Relaxed structures from a DFT study of Ru on Sc's site in ScAl7N8 (Cm)

They can include metastable forms and reference structures, such as a clean host or a free molecule. Learned potentials proposed many of the starting structures, and made any amorphous part.

A periodic cell (Al28N32RuSc3, charge +4, net moment 1 μB), relaxed in DD-RSH-CAM:
64
Lattice="-5.0116 6.3218 5.4805 5.0116 6.3218 -5.4805 -5.0257 6.3218 -5.484" pbc="T T T"
Al 0.06 11.085 -8.125
N -0.62 9.524 -7.452
Al -2.496 9.5 -7.348
Al -2.458 12.643 -7.29
N -0.533 12.643 -7.28
Ru -4.999 6.322 -5.477
Al -0.027 6.321 -5.471
N 1.914 6.321 -5.461
N 2.064 9.448 -5.471
Al -4.928 9.544 -5.535
N -3.017 9.491 -5.478
Sc -0.032 9.497 -5.492
N -2.976 12.643 -5.479
Al -4.928 15.742 -5.535
N -3.017 15.795 -5.478
N -5.514 7.821 -4.638
N -5.514 17.466 -4.638
N -0.628 7.809 -4.518
Al 2.413 7.884 -4.545
Al -2.467 7.991 -4.474
N -5.592 10.918 -4.507
Al -2.463 11.11 -4.522
Al -2.463 14.176 -4.522
N -5.592 14.368 -4.507
N -0.578 11.165 -4.447
Al -4.987 11.019 -2.75
Al -4.987 14.268 -2.75
N -3.084 4.726 -2.715
Al 0.022 4.787 -2.747
N 1.947 4.763 -2.742
N -3.084 7.917 -2.715
Al 0.022 7.855 -2.747
N 1.947 7.88 -2.742
Al 0.085 10.988 -2.747
N -3.066 11.063 -2.71
N -3.066 14.223 -2.71
Al -4.952 7.879 -2.644
N -5.631 9.441 -1.972
Al -7.446 12.643 -1.954
N -0.612 6.321 -1.923
Al -7.507 9.464 -1.867
Al -2.435 3.14 -1.812
N -0.519 3.175 -1.833
Al -2.484 6.321 -1.826
Al -2.435 9.503 -1.812
N -0.519 9.468 -1.833
N -5.566 12.643 -1.836
Al -2.639 12.643 -1.806
N -0.57 12.643 -1.699
N -3.004 6.321 0.025
Sc -0.019 6.321 0.02
Sc -5.043 9.467 -0.011
N -2.948 9.517 0.009
N -8.197 12.643 -0.015
Al -4.956 6.322 0.07
Al -2.447 4.706 0.928
Al -2.447 7.937 0.928
Al -2.599 11.081 0.935
N -5.589 7.799 1.033
Al -7.479 10.973 1.006
N -5.64 11.156 0.962
Al -4.927 7.976 2.733
N -3.06 4.743 2.752
N -3.06 7.9 2.752

A periodic cell (Al28N32RuSc3, charge +3, net moment 2 μB), relaxed in DD-RSH-CAM:
64
Lattice="-5.0116 6.3218 5.4805 5.0116 6.3218 -5.4805 -5.0257 6.3218 -5.484" pbc="T T T"
Al 0.059 11.081 -8.152
N -0.623 9.521 -7.449
Al -2.503 9.501 -7.344
Al -2.454 12.643 -7.302
N -0.528 12.644 -7.284
Ru -5.015 6.322 -5.481
N -3.154 6.321 -5.479
Al -0.005 6.322 -5.466
N 1.941 6.321 -5.466
Al -4.94 9.532 -5.519
N -3.021 9.491 -5.475
Sc -0.029 9.496 -5.491
N 2.059 9.456 -5.472
N -2.972 12.643 -5.486
Al -4.94 15.755 -5.52
N -3.022 15.796 -5.475
N -5.541 7.84 -4.594
Al 2.463 7.89 -4.552
N -5.541 17.446 -4.594
N -0.623 7.807 -4.519
Al -2.476 7.958 -4.498
N -5.596 10.926 -4.501
Al -2.468 11.103 -4.528
N -0.581 11.165 -4.452
Al -2.468 14.184 -4.527
N -5.596 14.361 -4.501
N -3.078 4.726 -2.72
Al 0.022 4.782 -2.747
N 1.946 4.76 -2.749
Al -4.953 7.884 -2.671
N -3.078 7.917 -2.72
Al 0.022 7.861 -2.748
N 1.946 7.882 -2.748
Al -4.989 11.023 -2.742
Al 0.071 11.005 -2.739
N -3.068 11.063 -2.712
N -3.068 14.224 -2.712
Al -4.989 14.263 -2.742
N -5.635 9.444 -1.968
N -0.611 6.322 -1.924
Al -7.515 9.464 -1.863
Al -7.46 12.643 -1.917
Al -2.437 3.15 -1.815
N -0.519 3.172 -1.829
Al -2.487 6.321 -1.834
Al -2.438 9.493 -1.815
N -0.52 9.47 -1.829
N -5.571 12.643 -1.829
Al -2.608 12.643 -1.815
N -0.556 12.643 -1.744
N -3.004 6.322 0.023
Sc -0.014 6.321 0.015
Sc -5.04 9.469 -0.01
N -2.953 9.508 0.008
Al -4.96 6.321 0.063
Al -2.454 4.709 0.934
Al -2.454 7.934 0.934
Al -2.548 11.074 0.929
N -5.593 7.8 1.028
Al -7.487 11.006 0.983
N -5.634 11.158 0.961
Al -4.94 7.96 2.742
N -3.066 4.745 2.757
N -3.066 7.898 2.757

A periodic cell (Al28N32RuSc3, charge +2, net moment 1 μB), relaxed in DD-RSH-CAM:
64
Lattice="-5.0116 6.3218 5.4805 5.0116 6.3218 -5.4805 -5.0257 6.3218 -5.484" pbc="T T T"
Al 0.043 11.072 -8.17
N -0.631 9.515 -7.439
Al -2.514 9.495 -7.336
Al -2.461 12.644 -7.3
N -0.536 12.644 -7.292
Al -2.514 15.793 -7.336
N -3.132 6.322 -5.472
Al 0.004 6.322 -5.459
N 1.963 6.322 -5.457
Al -4.949 9.522 -5.506
N -3.023 9.49 -5.469
Sc -0.036 9.495 -5.481
N 2.05 9.465 -5.469
N -2.975 12.644 -5.481
Al -4.949 15.765 -5.507
N -3.023 15.798 -5.469
Ru 4.963 6.322 -5.434
N -5.553 7.9 -4.582
N -5.552 17.388 -4.582
N -0.624 7.806 -4.513
Al -2.493 7.919 -4.512
Al 2.487 7.903 -4.543
N -5.603 10.938 -4.497
Al -2.474 11.096 -4.523
N -0.588 11.166 -4.451
Al -2.474 14.192 -4.523
N -5.603 14.35 -4.497
N -3.087 4.727 -2.717
Al 0.014 4.776 -2.745
N 1.938 4.759 -2.741
Al -4.969 7.895 -2.69
N -3.087 7.917 -2.717
Al 0.015 7.869 -2.745
N 1.938 7.885 -2.741
Al -4.999 11.034 -2.734
Al 0.055 11.045 -2.718
N -3.081 11.061 -2.71
N -3.081 14.227 -2.71
Al -4.998 14.254 -2.734
N -5.644 9.452 -1.958
N -0.621 6.322 -1.925
Al -7.487 12.644 -1.858
Al -2.443 3.153 -1.815
N -0.525 3.17 -1.828
Al -2.502 6.322 -1.832
Al -2.444 9.491 -1.816
N -0.526 9.474 -1.828
N -5.577 12.644 -1.817
Al -2.564 12.644 -1.818
N -0.595 12.644 -1.777
N -3.019 6.322 0.025
Sc -0.018 6.322 0.013
Sc -5.048 9.471 0
N -2.962 9.501 0.011
Al -4.974 6.322 0.059
Al -2.463 4.716 0.946
Al -2.463 7.929 0.946
Al -2.525 11.063 0.937
N -5.6 7.8 1.029
Al -7.505 11.047 0.969
N -5.635 11.16 0.967
N -3.073 4.749 2.764
Al -4.957 7.921 2.763
N -3.073 7.895 2.764

A periodic cell (Al28N32RuSc3, charge +1), relaxed in DD-RSH-CAM:
64
Lattice="-5.0116 6.3218 5.4805 5.0116 6.3218 -5.4805 -5.0257 6.3218 -5.484" pbc="T T T"
Al 0.04 11.066 -8.196
N -0.634 9.507 -7.432
Al -2.519 9.493 -7.331
Al -2.455 12.644 -7.305
N -0.532 12.644 -7.292
Al -2.519 15.795 -7.331
N -3.087 6.322 -5.472
Al 0.013 6.322 -5.453
N 1.985 6.322 -5.461
Ru 4.94 6.322 -5.478
Al -4.965 9.492 -5.478
N -3.029 9.488 -5.467
Sc -0.033 9.491 -5.48
N 2.045 9.471 -5.471
N -2.972 12.644 -5.481
Al -4.965 15.796 -5.478
N -3.029 15.8 -5.467
N -0.615 7.808 -4.507
N -5.578 7.923 -4.538
Al -2.501 7.891 -4.531
Al 2.526 7.91 -4.539
N -5.606 10.946 -4.496
Al -2.476 11.088 -4.527
N -0.591 11.162 -4.462
Al -2.476 14.2 -4.527
N -5.606 14.342 -4.496
N -5.578 17.365 -4.538
N -3.081 4.728 -2.717
Al 0.015 4.771 -2.741
N 1.933 4.758 -2.734
Al -4.972 7.9 -2.715
N -3.081 7.917 -2.717
Al 0.015 7.874 -2.741
N 1.933 7.886 -2.735
Al -5 11.035 -2.733
N -3.083 11.058 -2.714
Al 0.048 11.056 -2.719
N -3.083 14.23 -2.714
Al -5 14.252 -2.733
N -5.646 9.459 -1.952
N -0.624 6.322 -1.924
Al -2.444 3.158 -1.815
N -0.525 3.166 -1.821
Al -2.506 6.322 -1.834
Al -2.444 9.486 -1.816
N -0.526 9.478 -1.821
Al -7.49 12.644 -1.826
N -5.568 12.644 -1.816
Al -2.541 12.644 -1.829
N -0.6 12.644 -1.84
N -3.024 6.322 0.026
Sc -0.015 6.322 0.011
Sc -5.045 9.476 0
N -2.966 9.495 0.01
Al -4.981 6.322 0.05
Al -2.465 4.718 0.947
Al -2.465 7.926 0.947
Al -7.513 11.075 0.95
Al -2.486 11.056 0.942
N -5.602 7.804 1.018
N -5.627 11.159 0.973
N -3.073 4.751 2.763
Al -4.964 7.91 2.761
N -3.073 7.894 2.763

A periodic cell (Al28N32RuSc3, net moment 1 μB), relaxed in DD-RSH-CAM:
64
Lattice="-5.0116 6.3218 5.4805 5.0116 6.3218 -5.4805 -5.0257 6.3218 -5.484" pbc="T T T"
Al 0.05 11.065 -8.2
N -0.62 9.493 -7.419
Al -2.506 9.487 -7.328
Al -2.436 12.643 -7.304
N -0.521 12.643 -7.285
Al 0.043 6.321 -5.457
N 2.036 6.321 -5.475
Al -4.967 9.46 -5.458
N -3.025 9.479 -5.47
Sc -0.003 9.468 -5.485
N 2.074 9.468 -5.477
Sc -5.018 12.643 -5.476
N -2.951 12.643 -5.479
Al -4.967 15.826 -5.458
N -3.025 15.807 -5.47
N -0.6 7.798 -4.502
Al -2.5 7.87 -4.543
Al 2.581 7.91 -4.529
N -5.566 7.952 -4.47
N -5.59 10.954 -4.502
Al -2.457 11.074 -4.54
N -0.572 11.139 -4.504
Al -2.457 14.212 -4.54
N -5.59 14.332 -4.502
N -5.566 17.334 -4.47
N -3.06 4.728 -2.714
Al 0.029 4.765 -2.739
N 1.944 4.758 -2.728
Al -4.961 7.899 -2.719
N -3.06 7.914 -2.714
Al 0.029 7.877 -2.738
N 1.944 7.885 -2.729
Al -4.988 11.035 -2.738
N -3.075 11.049 -2.729
Al 0.059 11.069 -2.748
N -3.075 14.237 -2.729
Al -4.988 14.251 -2.738
N -0.602 12.643 -2.006
N -0.609 6.321 -1.923
N -5.632 9.471 -1.939
Al -2.493 12.643 -1.867
Al -2.424 3.154 -1.824
N -0.509 3.156 -1.826
Al -2.491 6.321 -1.837
Al -7.517 9.477 -1.848
Al -2.424 9.488 -1.824
N -0.509 9.487 -1.826
Al -7.483 12.643 -1.821
N -5.548 12.643 -1.82
Ru -0.098 12.643 -0.06
Al -4.973 6.321 0.039
N -3.011 6.321 0.022
Sc -5.014 9.496 -0.005
N -2.938 9.496 0.004
N -8.064 12.643 -0.012
Al -2.446 4.717 0.94
Al -2.446 7.925 0.94
Al -7.512 11.094 0.937
N -5.583 7.825 0.976
Al -2.43 11.053 0.952
N -5.611 11.166 0.978
N -3.054 4.747 2.748
Al -4.953 7.895 2.732
N -3.054 7.895 2.748

A periodic cell (Al28N32RuSc3, charge -1, net moment 4 μB), relaxed in DD-RSH-CAM:
64
Lattice="-5.0116 6.3218 5.4805 5.0116 6.3218 -5.4805 -5.0257 6.3218 -5.484" pbc="T T T"
Al 0.009 11.055 -8.239
N -0.639 9.482 -7.414
Al -2.521 9.482 -7.323
Al -2.443 12.643 -7.3
N -0.532 12.643 -7.296
Al -2.52 15.805 -7.323
N -2.773 6.321 -5.456
N 1.921 6.322 -5.464
Al -5.002 9.449 -5.451
N -3.037 9.483 -5.462
Sc -0.003 9.483 -5.486
N 2.058 9.48 -5.484
N -2.959 12.643 -5.472
Al -5.002 15.837 -5.451
N -3.037 15.803 -5.463
Al -0.021 6.322 -5.447
N -0.571 7.833 -4.478
Al -2.454 7.895 -4.525
Al 2.567 7.891 -4.547
N -5.624 8.018 -4.478
N -5.606 10.976 -4.508
Al -2.468 11.075 -4.532
N -0.583 11.146 -4.499
Al -2.467 14.212 -4.532
N -5.606 14.311 -4.507
N -5.625 17.269 -4.478
Al -5.002 7.909 -2.759
N -3.083 4.731 -2.721
Al 0.036 4.759 -2.728
N 1.939 4.759 -2.714
N -3.083 7.913 -2.721
Al 0.036 7.884 -2.728
N 1.939 7.884 -2.713
Al -4.998 11.035 -2.747
N -3.096 11.035 -2.728
Al 0.015 11.092 -2.721
Al -4.998 14.252 -2.747
N -3.096 14.251 -2.728
N -0.708 12.643 -2.014
N -0.629 6.321 -1.932
N -5.649 9.483 -1.933
Al -2.443 3.164 -1.825
N -0.529 3.163 -1.827
Al -2.515 6.322 -1.841
Al -2.442 9.479 -1.824
N -0.528 9.48 -1.827
Al -7.453 12.643 -1.818
N -5.536 12.643 -1.849
Al -2.55 12.643 -1.83
Ru -9.887 12.643 -0.121
Al -4.991 6.321 0.032
N -3.033 6.322 0.02
Sc -0.003 6.321 0
Sc -5.015 9.482 -0.005
N -2.954 9.484 -0.004
Al -2.461 4.718 0.943
Al -2.46 7.925 0.943
Al -2.445 11.074 0.934
N -5.595 7.819 0.981
Al -7.466 11.07 0.956
N -5.582 11.132 1.002
N -3.079 4.758 2.756
Al -4.997 7.873 2.759
N -3.079 7.885 2.756

A periodic cell (Al28N32RuSc3, charge -2, net moment 3 μB), relaxed in DD-RSH-CAM:
64
Lattice="-5.0116 6.3218 5.4805 5.0116 6.3218 -5.4805 -5.0257 6.3218 -5.484" pbc="T T T"
Al 0.003 11.06 -8.253
N -0.638 9.478 -7.412
Al -2.519 9.483 -7.325
Al -2.445 12.643 -7.296
N -0.536 12.643 -7.286
Al -0.134 6.321 -5.454
N 1.868 6.322 -5.468
Al -5.009 9.417 -5.451
N -3.038 9.489 -5.465
Sc -0.006 9.491 -5.482
N 2.049 9.485 -5.492
N -2.964 12.643 -5.468
N -3.038 15.797 -5.465
Al -5.008 15.87 -5.45
Al 2.545 7.878 -4.558
Al -2.474 7.884 -4.545
N -0.569 7.864 -4.46
N -5.666 8.029 -4.461
N -5.603 10.967 -4.52
Al -2.465 11.076 -4.528
N -0.583 11.149 -4.49
Al -2.465 14.21 -4.528
N -5.603 14.319 -4.52
N -5.667 17.258 -4.46
Al -5.008 7.904 -2.773
Al -4.993 11.035 -2.757
Al -4.993 14.252 -2.756
N -3.086 4.73 -2.724
Al 0.032 4.75 -2.723
N 1.932 4.763 -2.706
N -3.086 7.913 -2.724
Al 0.033 7.892 -2.723
N 1.933 7.881 -2.706
N -3.091 11.033 -2.73
Al 0.013 11.113 -2.689
N -3.091 14.253 -2.73
N -0.698 12.643 -1.996
Al -2.52 6.322 -1.851
N -0.633 6.321 -1.931
N -5.648 9.487 -1.932
N -5.528 12.643 -1.9
Al -2.445 3.164 -1.827
N -0.534 3.161 -1.82
Al -7.53 9.482 -1.845
Al -2.443 9.479 -1.827
N -0.532 9.482 -1.82
Al -7.459 12.643 -1.846
Al -2.527 12.643 -1.809
Al -4.994 6.321 0.042
N -3.034 6.322 0.013
Sc -0.007 6.321 0.001
Sc -5.018 9.474 -0.001
N -2.962 9.48 -0.011
Ru -9.746 12.643 -0.028
N -7.569 12.643 -0.02
Al -2.457 4.714 0.936
Al -2.457 7.929 0.936
Al -7.485 11.081 0.936
Al -2.467 11.087 0.922
N -5.595 7.815 0.991
N -5.58 11.101 1.021
N -3.075 4.744 2.739
N -3.074 7.898 2.739
Al -4.998 7.852 2.792

A periodic cell (Al28N32RuSc3, charge -3, net moment 2 μB), relaxed in DD-RSH-CAM:
64
Lattice="-5.0116 6.3218 5.4805 5.0116 6.3218 -5.4805 -5.0257 6.3218 -5.484" pbc="T T T"
Al 0.002 11.088 -8.288
N -0.637 9.493 -7.427
Al -2.517 9.492 -7.337
Al -2.448 12.644 -7.291
N -0.538 12.644 -7.271
Al -2.516 15.797 -7.334
Ru -4.394 6.345 -5.482
Al -0.252 6.318 -5.461
N 1.802 6.322 -5.467
Al -4.996 9.354 -5.456
N -3.017 9.519 -5.469
Sc -0.031 9.501 -5.482
N 2.025 9.473 -5.494
N -2.967 12.646 -5.462
N -3.026 15.774 -5.468
Al -5.004 15.922 -5.453
Al 2.518 7.856 -4.565
Al -2.51 7.891 -4.541
N -5.704 7.981 -4.479
N -5.599 10.939 -4.54
Al -2.458 11.088 -4.518
N -0.577 11.161 -4.467
Al -2.458 14.203 -4.516
N -5.598 14.341 -4.543
N -5.695 17.308 -4.484
N -0.585 7.888 -4.443
Al -5.008 7.877 -2.808
Al -5.001 11.024 -2.771
Al -5.001 14.263 -2.772
N -3.084 4.715 -2.7
Al 0.024 4.74 -2.712
N 1.921 4.771 -2.703
N -3.083 7.93 -2.695
Al 0.021 7.901 -2.717
N 1.918 7.874 -2.699
N -3.101 11.035 -2.73
N -3.103 14.252 -2.729
Al 0.011 11.139 -2.646
N -5.535 12.644 -1.959
Al -2.523 6.321 -1.852
N -0.635 6.321 -1.923
N -5.648 9.473 -1.942
Al -7.475 12.643 -1.893
N -0.725 12.642 -1.927
Al -2.449 3.151 -1.818
N -0.537 3.151 -1.811
Al -2.445 9.494 -1.82
N -0.534 9.491 -1.813
Al -2.546 12.643 -1.783
N -7.388 12.632 -0.053
N -3.022 6.322 0.014
Sc -0.01 6.317 0.009
Sc -5.032 9.464 0
N -2.978 9.491 -0.015
Al -4.985 6.322 0.056
Al -2.454 4.692 0.922
Al -2.452 7.949 0.922
Al -7.51 11.066 0.943
Al -2.487 11.109 0.912
N -5.589 7.806 1.013
N -5.592 11.07 1.042
N -3.075 4.727 2.711
N -3.072 7.917 2.709
Al -4.998 7.826 2.841

A periodic cell (Al28N32RuSc3, charge -4, net moment 1 μB), relaxed in DD-RSH-CAM:
64
Lattice="-5.0116 6.3218 5.4805 5.0116 6.3218 -5.4805 -5.0257 6.3218 -5.484" pbc="T T T"
Al 0.057 11.149 -8.33
N -0.614 9.504 -7.455
Al -2.493 9.506 -7.348
Al -2.45 12.652 -7.289
N -0.545 12.639 -7.249
Al -4.931 9.25 -5.47
Sc -0.083 9.481 -5.489
N 1.984 9.452 -5.48
N -2.967 9.562 -5.483
Sc -5.025 12.611 -5.461
N -2.957 12.666 -5.453
N -3.038 15.801 -5.463
Al -5.002 15.907 -5.455
Ru -4.448 6.43 -5.302
Al -2.606 7.836 -4.552
Al 2.461 7.845 -4.553
N -5.59 10.889 -4.561
N -5.593 14.334 -4.561
N -5.776 7.968 -4.456
Al -2.442 11.101 -4.518
N -0.564 11.165 -4.473
Al -2.448 14.23 -4.514
N -5.715 17.289 -4.496
N -0.626 7.865 -4.438
Al -4.951 7.808 -2.841
Al -4.987 10.996 -2.793
Al -4.98 14.272 -2.79
Al 0.01 4.737 -2.707
N 1.913 4.781 -2.702
Al -0.009 7.896 -2.712
N 1.889 7.879 -2.686
N -3.086 11.043 -2.732
Al 0.017 11.131 -2.671
N -3.082 14.252 -2.728
N -3.048 4.694 -2.636
N -3.043 7.965 -2.617
N -5.504 12.639 -2.025
Al -7.442 12.657 -1.96
N -0.629 6.316 -1.9
N -5.642 9.455 -1.949
N -0.698 12.631 -1.941
Al -2.436 3.136 -1.788
N -0.528 3.139 -1.804
Al -2.515 6.327 -1.833
Al -7.524 9.48 -1.85
Al -2.434 9.517 -1.798
N -0.527 9.506 -1.811
Al -2.527 12.643 -1.782
N -7.37 12.607 -0.184
N -3.012 6.315 0.035
Sc -5.048 9.484 0
N -2.99 9.512 -0.001
Al -5.355 12.635 -0.006
N -3.219 12.637 0.002
Al -4.975 6.329 0.06
Al -2.448 4.662 0.914
Al -2.45 7.961 0.906
Al -2.499 11.121 0.916
N -5.578 7.818 1.017
Al -7.58 11.155 0.96
N -5.623 11.083 1.055
N -3.075 4.732 2.704
N -3.054 7.927 2.689
Al -4.971 7.826 2.86

A periodic cell (Al28N32RuSc3, charge -5), relaxed in DD-RSH-CAM:
64
Lattice="-5.0116 6.3218 5.4805 5.0116 6.3218 -5.4805 -5.0257 6.3218 -5.484" pbc="T T T"
Al 0 11.1 -8.262
N -0.623 9.525 -7.385
Al -2.495 9.511 -7.341
Al -2.432 12.65 -7.278
N -0.525 12.654 -7.24
Al -4.96 9.317 -5.485
N -2.989 9.536 -5.459
N 2.044 9.459 -5.525
Sc -5.014 12.665 -5.479
N -2.962 15.75 -5.464
Al -4.94 16.045 -5.504
Al -0.341 6.336 -5.442
N 1.751 6.332 -5.431
N -2.376 6.365 -5.431
Sc -0.007 9.536 -5.44
N -2.942 12.649 -5.449
Al 2.54 7.85 -4.573
N -5.563 10.944 -4.581
N -5.564 14.382 -4.581
Al -2.497 7.922 -4.542
N -5.68 7.992 -4.455
Al -2.423 11.104 -4.477
Al -2.42 14.193 -4.475
N -0.568 7.924 -4.426
N -0.544 11.178 -4.41
N -5.723 17.307 -4.429
Al -5.006 7.882 -2.787
Al -5.066 11.023 -2.778
Al -5.069 14.286 -2.78
N -3.095 4.732 -2.718
Al 0.015 4.741 -2.712
N 1.914 4.791 -2.685
N -3.092 7.927 -2.719
Al 0.029 7.916 -2.707
N 1.93 7.866 -2.694
N -3.178 11.019 -2.742
N -3.178 14.279 -2.74
Al 0.116 11.213 -2.417
Al -2.512 6.329 -1.868
N -0.629 6.329 -1.927
Al -7.501 9.47 -1.865
N -5.63 9.456 -1.917
N -0.976 12.643 -1.947
N -5.562 12.652 -1.939
Al -2.447 3.143 -1.846
N -0.546 3.177 -1.811
Al -2.454 9.514 -1.835
N -0.556 9.466 -1.815
Al -2.731 12.649 -1.78
Al -7.646 12.653 -1.821
Ru -9.574 12.582 -0.334
N -2.995 6.333 -0.003
Sc -5.054 9.449 0.044
N -2.997 9.523 -0.042
Al -4.964 6.329 0.114
Al -2.407 4.677 0.878
Al -2.411 7.996 0.884
Al -7.565 11.098 0.904
Al -2.503 11.127 0.915
N -5.604 11.073 1.048
N -5.552 7.795 1.082
N -2.968 4.662 2.631
N -2.975 7.995 2.642
Al -4.902 7.747 3.055

A periodic cell (Al28N32RuSc3, charge -1, net moment 2 μB), relaxed in DD-RSH-CAM:
64
Lattice="-5.0116 6.3218 5.4805 5.0116 6.3218 -5.4805 -5.0257 6.3218 -5.484" pbc="T T T"
Al 0.027 11.05 -8.213
N -0.63 9.479 -7.396
Al -2.513 9.486 -7.327
Al -2.439 12.643 -7.309
N -0.528 12.643 -7.287
Al 0.037 6.322 -5.454
N 2.032 6.321 -5.473
Al -4.982 9.462 -5.453
N -3.03 9.489 -5.47
Sc -0.006 9.466 -5.475
N 2.062 9.478 -5.486
Sc -5.013 12.644 -5.489
N -2.947 12.643 -5.478
Al -4.982 15.825 -5.454
N -3.03 15.798 -5.469
Al -2.514 7.867 -4.55
N -0.606 7.8 -4.498
Al 2.598 7.924 -4.529
N -5.599 10.987 -4.507
Al -2.456 11.074 -4.535
N -0.575 11.133 -4.507
Al -2.457 14.212 -4.536
N -5.599 14.3 -4.507
N -5.595 8.064 -4.438
N -5.595 17.223 -4.438
N -3.077 4.729 -2.716
Al 0.016 4.766 -2.739
N 1.929 4.76 -2.724
Al -4.984 7.915 -2.732
N -3.077 7.913 -2.716
Al 0.016 7.877 -2.739
N 1.929 7.883 -2.724
Al -5.005 11.038 -2.739
N -3.094 11.043 -2.73
Al 0.037 11.082 -2.725
Al -5.005 14.248 -2.74
N -3.094 14.243 -2.73
N -0.638 12.643 -2.054
N -0.628 6.322 -1.927
N -5.642 9.486 -1.915
Al -2.491 12.643 -1.871
Al -2.435 3.16 -1.828
N -0.523 3.168 -1.829
Al -2.511 6.321 -1.84
Al -7.525 9.478 -1.846
Al -2.436 9.482 -1.829
N -0.524 9.475 -1.829
Al -7.493 12.643 -1.812
N -5.55 12.643 -1.819
Ru -0.073 12.644 -0.053
Al -4.988 6.322 0.042
N -3.028 6.321 0.021
Sc -5.017 9.498 0.005
N -2.95 9.487 -0.006
N -8.015 12.643 -0.01
Al -2.453 4.72 0.943
Al -2.453 7.923 0.942
Al -7.526 11.098 0.931
N -5.587 7.832 0.974
Al -2.413 11.041 0.951
N -5.617 11.165 0.982
N -3.067 4.747 2.75
N -3.067 7.896 2.75
Al -4.975 7.882 2.756
